Relaxed structures from a DFT study of a stack of MoS2, MoS2 and WS2 (bottom to top) in AbA BcB CbC stacking; sites lettered from the bottom, anions in capitals, strained to a common lattice

They can include metastable forms, forms that only their symmetry keeps from distorting, and reference structures, such as a clean host or a free molecule. Many lattices were held, and may come from another functional.

A free-standing sheet (2 Mo, 6 S and 1 W atoms), relaxed in r2SCAN+rVV10:
9
Lattice="2.747 -1.586 0 2.747 1.586 0 0 0 30" pbc="T T F"
S 0 0 7.21
Mo 1.831 0 8.768
S 0 0 10.326
S 1.831 0 13.425
Mo 3.663 0 14.982
S 1.831 0 16.542
S 3.663 0 19.67
W 1.831 0 21.236
S 3.663 0 22.801

A free-standing sheet (2 Mo, 6 S and 1 W atoms), relaxed in rev-vdW-DF2:
9
Lattice="2.7415 -1.5828 0 2.7415 1.5828 0 0 0 30" pbc="T T F"
S 0 0 7.25
Mo 1.828 0 8.82
S 0 0 10.391
S 1.828 0 13.408
Mo 3.655 0 14.978
S 1.828 0 16.551
S 3.655 0 19.601
W 1.828 0 21.183
S 3.655 0 22.763

A free-standing sheet (2 Mo, 6 S and 1 W atoms), relaxed in optB86b-vdW:
9
Lattice="2.7398 -1.5818 0 2.7398 1.5818 0 0 0 30" pbc="T T F"
S 0 0 7.23
Mo 1.827 0 8.8
S 0 0 10.372
S 1.827 0 13.408
Mo 3.653 0 14.979
S 1.827 0 16.551
S 3.653 0 19.618
W 1.827 0 21.201
S 3.653 0 22.781

A free-standing sheet (2 Mo, 6 S and 1 W atoms), relaxed in LDA:
9
Lattice="2.7055 -1.562 0 2.7055 1.562 0 0 0 30" pbc="T T F"
S 0 0 7.412
Mo 1.804 0 8.967
S 0 0 10.525
S 1.804 0 13.417
Mo 3.607 0 14.973
S 1.804 0 16.531
S 3.607 0 19.466
W 1.804 0 21.036
S 3.607 0 22.603
